Relaxed surfaces of Zn8N3H8O2F11 (P1)

Miller indices refer to the conventional cell with roughly a = 8.3 Å, b = 6.0 Å, c = 7.4 Å, alpha = 90.0°, beta = 90.0°, gamma = 90.0°. A slab's termination, or an adsorbate's site, needn't be the most stable one. Unless it was free, the lattice is the bulk crystal's, which may come from another functional.

A (100) slab (22 F, 16 H, 6 N, 4 O and 16 Zn atoms), relaxed in r2SCAN with the first 31 atoms held:
64
Lattice="6.0173 0 0 0.0885 7.1904 0 0 0 29.9916" pbc="T T F"
H 1.371 1.473 11.217
F 4.156 6.323 11.833
F 4.015 2.389 11.93
F 1.214 4.689 11.925
Zn 5.187 0.746 11.979
N 1.096 0.911 12.021
Zn 2.193 6.452 11.98
H 1.387 1.47 12.82
H 4.741 4.953 13.159
F 4.697 0.95 14.004
Zn 0.919 4.395 14.046
N 5.02 4.447 13.996
F 2.177 5.935 13.992
F 2.064 2.831 14.058
Zn 4.014 2.812 14.062
H 4.703 5.042 14.769
H 1.352 1.441 15.223
N 1.093 0.874 16.026
Zn 5.205 0.586 16.078
F 4.116 2.349 16.126
F 1.213 4.738 16.121
Zn 2.293 6.484 16.072
O 4.183 6.228 16.17
H 1.348 1.455 16.823
H 4.434 5.643 16.911
F 2.058 2.846 18.117
Zn 4.003 2.778 18.131
Zn 0.933 4.433 18.131
F 4.97 1.048 18.181
O 5.017 4.433 18.178
F 2.061 6.061 18.183
H 1.1 1.003 6.469
N 1.013 0.819 7.463
O 4.096 6.32 7.701
H 1.407 1.647 7.908
F 3.975 2.16 7.928
F 1.204 4.833 7.914
Zn 5.17 0.618 7.957
Zn 2.22 6.492 7.954
H 4.445 5.527 8.137
Zn 3.942 2.762 9.823
Zn 0.893 4.429 9.836
F 1.994 2.826 9.867
O 4.978 4.395 9.851
F 5.027 1.031 9.954
F 2.025 6.129 9.959
H 4.648 5.011 10.525
H 4.742 4.974 18.939
H 1.47 1.518 19.621
F 4.235 6.267 20.128
Zn 5.244 0.701 20.219
F 4.064 2.472 20.159
F 1.144 4.651 20.168
Zn 2.279 6.429 20.234
N 1.157 0.879 20.35
H 1.387 1.335 21.231
Zn 4.073 2.812 22.113
Zn 0.983 4.38 22.13
F 4.703 1.017 22.173
F 2.314 5.746 22.165
H 4.674 5.159 22.347
F 2.172 2.888 22.494
N 5.154 4.327 22.695
H 5.094 4.406 23.705

A (100) slab (22 F, 16 H, 6 N, 4 O and 16 Zn atoms), relaxed in r2SCAN with the first 31 atoms held:
64
Lattice="6.0173 0 0 0.0885 7.1904 0 0 0 30.1066" pbc="T T F"
Zn 3.989 2.789 11.942
F 2.043 2.858 11.928
Zn 0.918 4.445 11.942
F 4.956 1.06 11.992
O 5.003 4.444 11.989
F 2.046 6.072 11.994
H 4.713 4.998 12.735
H 1.371 1.473 13.281
F 4.156 6.323 13.897
Zn 5.187 0.746 14.042
F 4.015 2.389 13.994
F 1.214 4.689 13.988
Zn 2.193 6.452 14.044
N 1.096 0.911 14.085
H 1.387 1.47 14.884
H 4.741 4.953 15.223
F 4.697 0.95 16.068
F 2.064 2.831 16.122
Zn 4.014 2.812 16.125
Zn 0.919 4.395 16.109
N 5.02 4.447 16.06
F 2.177 5.935 16.055
H 4.703 5.042 16.833
H 1.352 1.441 17.286
Zn 5.205 0.586 18.141
N 1.093 0.874 18.09
Zn 2.293 6.484 18.136
F 4.116 2.349 18.19
F 1.213 4.738 18.185
O 4.183 6.228 18.233
H 1.348 1.455 18.887
H 4.881 4.6 6.534
N 5.024 4.376 7.514
F 2.074 2.897 7.699
F 2.125 5.812 7.813
F 4.58 1.021 7.876
Zn 3.989 2.815 8.009
Zn 0.875 4.396 7.974
H 4.597 5.154 8.025
H 1.312 1.386 8.894
N 1.084 0.864 9.739
Zn 2.301 6.478 9.74
Zn 5.193 0.562 9.776
O 4.183 6.196 9.895
F 4.118 2.443 9.973
F 1.136 4.704 9.95
H 1.353 1.471 10.509
H 4.426 5.62 10.644
H 4.421 5.661 18.99
F 5.069 1.034 20.234
Zn 3.939 2.747 20.181
F 2 2.827 20.19
Zn 0.909 4.421 20.189
F 1.981 6.171 20.221
O 4.983 4.393 20.317
H 4.758 4.823 21.155
Zn 5.128 0.775 22.185
F 3.854 2.198 22.165
F 1.224 4.755 22.195
Zn 2.079 6.467 22.161
F 4.008 6.444 22.411
H 1.396 1.626 22.526
N 0.933 0.769 22.831
H 0.965 0.802 23.845

A (20-1) slab (33 F, 24 H, 9 N, 6 O and 24 Zn atoms), relaxed in r2SCAN with the first 32 atoms held:
96
Lattice="6.0173 0 0 -0.1914 16.5705 0 0 0 24.0548" pbc="T T F"
H 4.317 2.967 10.551
F 4.941 0.084 10.742
F 4.579 8.485 10.735
F 1.095 4.145 10.785
F 1.008 12.513 10.818
O 4.066 2.83 11.485
F 1.947 6.826 11.625
Zn 3.896 6.842 11.612
Zn 1.987 10.957 11.649
Zn 3.783 15.18 11.647
Zn 2.176 2.656 11.697
F 3.95 11.141 11.712
F 1.838 15.127 11.693
H 1.27 8.624 12.02
H 1.319 0.408 12.123
H 4.586 4.555 12.109
H 4.507 12.869 12.059
Zn 5.176 1.532 12.336
Zn 0.802 5.476 12.414
N 0.979 9.506 12.435
Zn 5.07 9.67 12.39
O 4.797 13.721 12.43
N 1.065 1.309 12.524
N 4.903 5.456 12.483
Zn 0.713 13.744 12.471
F 2.059 4.168 13.228
F 3.898 8.269 13.25
F 1.84 12.307 13.238
F 3.896 16.55 13.172
H 1.253 9.419 13.412
H 1.323 1.216 13.504
H 4.624 5.435 13.461
H 4.013 8.816 6.855
F 4.752 6.148 7.199
F 1.168 2.028 7.333
F 1.046 10.197 7.292
F 4.365 14.627 7.256
O 3.891 8.882 7.808
F 1.906 12.949 7.957
F 3.981 0.759 8.113
F 2.014 4.662 8.072
H 1.08 14.822 8.118
Zn 2.053 0.604 8.245
Zn 3.905 4.818 8.224
Zn 3.804 13.115 8.249
Zn 2.032 8.889 8.303
H 4.506 10.75 8.34
H 4.609 2.461 8.419
H 1.229 6.557 8.377
Zn 5.071 7.617 8.645
Zn 0.73 11.622 8.682
N 0.857 15.614 8.717
Zn 4.947 15.882 8.726
Zn 0.832 3.331 8.828
O 4.907 3.303 8.811
N 4.821 11.595 8.821
N 0.956 7.398 8.885
H 1.17 15.327 9.644
F 3.967 6.188 9.673
F 2.024 10.384 9.688
F 1.906 1.909 9.77
H 4.56 11.44 9.794
F 3.779 14.483 9.752
H 1.2 7.194 9.853
F 4.71 2.271 14.235
H 4.24 13.452 14.154
F 1.155 6.326 14.275
F 4.94 10.428 14.28
F 0.951 14.5 14.321
O 4.001 13.258 15.085
Zn 3.917 0.678 15.207
Zn 2.122 4.823 15.242
F 1.962 0.672 15.304
Zn 3.808 9.058 15.258
Zn 2.115 13.062 15.322
F 4.076 4.924 15.432
F 1.854 8.992 15.372
Zn 5.1 11.826 15.732
Zn 5.179 3.369 15.837
Zn 0.746 7.485 15.835
Zn 0.656 15.738 15.863
H 1.452 2.561 16.022
H 4.394 15.023 15.986
H 4.471 6.849 16.093
O 4.918 7.707 16.068
N 1.046 3.483 16.183
H 1.308 10.904 16.188
N 4.798 15.944 16.182
N 0.929 11.846 16.274
F 3.822 10.595 16.547
F 3.95 2.171 16.668
F 1.949 6.295 16.697
F 1.947 14.639 16.711
H 1.213 3.673 17.168
H 4.599 16.126 17.162
H 1.029 12.084 17.256

A (201) slab (33 F, 24 H, 9 N, 6 O and 24 Zn atoms), relaxed in r2SCAN with the first 32 atoms held:
96
Lattice="6.0173 0 0 0.1625 16.5906 0 0 0 23.9018" pbc="T T F"
F 4.771 6.056 10.547
F 1.288 10.334 10.603
F 5.118 14.416 10.642
F 1.198 2.052 10.691
F 4.23 11.798 11.337
O 4.169 3.32 11.474
Zn 2.279 3.591 11.517
Zn 4.088 7.643 11.523
F 2.138 7.661 11.53
Zn 2.267 11.836 11.528
Zn 4.151 15.942 11.459
F 2.206 16.008 11.482
H 4.42 2.444 11.826
H 1.426 5.876 11.848
H 4.815 9.949 11.805
H 1.533 14.134 11.966
Zn 5.279 4.709 12.165
Zn 0.918 0.787 12.283
O 5.003 0.763 12.324
N 1.167 4.984 12.263
Zn 0.993 9.024 12.297
N 5.094 9.094 12.28
Zn 5.349 13.125 12.265
N 1.259 13.247 12.384
F 2.251 10.387 13.016
F 4.178 14.574 13.04
F 2.046 2.174 13.137
F 4.19 6.214 13.083
H 4.713 0.873 13.246
H 1.422 5.092 13.243
H 4.777 9.226 13.246
H 1.549 13.334 13.355
F 4.588 0.011 7.019
F 1.4 4.214 7.068
F 4.861 8.44 7.117
F 1.187 12.616 7.243
F 4.022 5.724 7.777
O 4.15 13.822 7.776
F 2.121 1.531 7.945
F 2.127 9.926 7.884
H 4.493 12.931 7.949
H 4.74 3.801 8.029
Zn 4.042 1.439 8.122
Zn 2.128 5.629 8.082
H 1.369 7.989 8.087
Zn 3.998 9.757 8.137
Zn 2.302 13.974 8.076
H 1.499 16.315 8.081
Zn 5.336 15.187 8.3
Zn 0.933 2.902 8.523
Zn 5.212 7.01 8.521
N 5.028 3.008 8.599
N 1.12 7.17 8.64
Zn 0.953 11.265 8.637
N 1.203 15.473 8.572
O 5.039 11.234 8.74
H 4.733 3.239 9.55
F 4.139 0.048 9.598
F 2.096 4.242 9.563
H 1.423 7.401 9.584
F 4.046 8.352 9.583
H 4.737 11.5 9.626
F 2.143 12.566 9.639
H 1.392 15.678 9.551
F 4.864 12.252 14.063
F 1.122 0.009 14.167
F 5.15 4.079 14.192
F 1.304 8.272 14.21
Zn 4 5.528 14.974
F 4.189 1.439 15.098
Zn 2.217 1.478 15.085
Zn 2.346 9.785 15.124
Zn 4.118 13.832 15.067
F 2.064 5.591 15.237
O 4.242 9.541 15.204
F 2.159 13.88 15.212
H 4.48 8.674 15.57
Zn 5.331 11.05 15.635
Zn 5.325 2.891 15.743
Zn 0.953 7.091 15.722
Zn 1.034 15.373 15.708
H 1.565 12.036 15.801
O 5.094 6.84 15.966
N 1.208 11.101 15.994
H 4.729 16.055 15.973
H 1.586 3.63 16.148
N 5.184 15.148 16.07
N 1.16 2.705 16.197
F 4.027 4.104 16.479
F 4.211 12.372 16.516
F 2.355 16.528 16.484
F 2.021 8.281 16.707
H 4.847 6.765 16.894
H 1.379 10.959 16.986
H 5.023 14.873 17.035
H 1.308 2.387 17.15
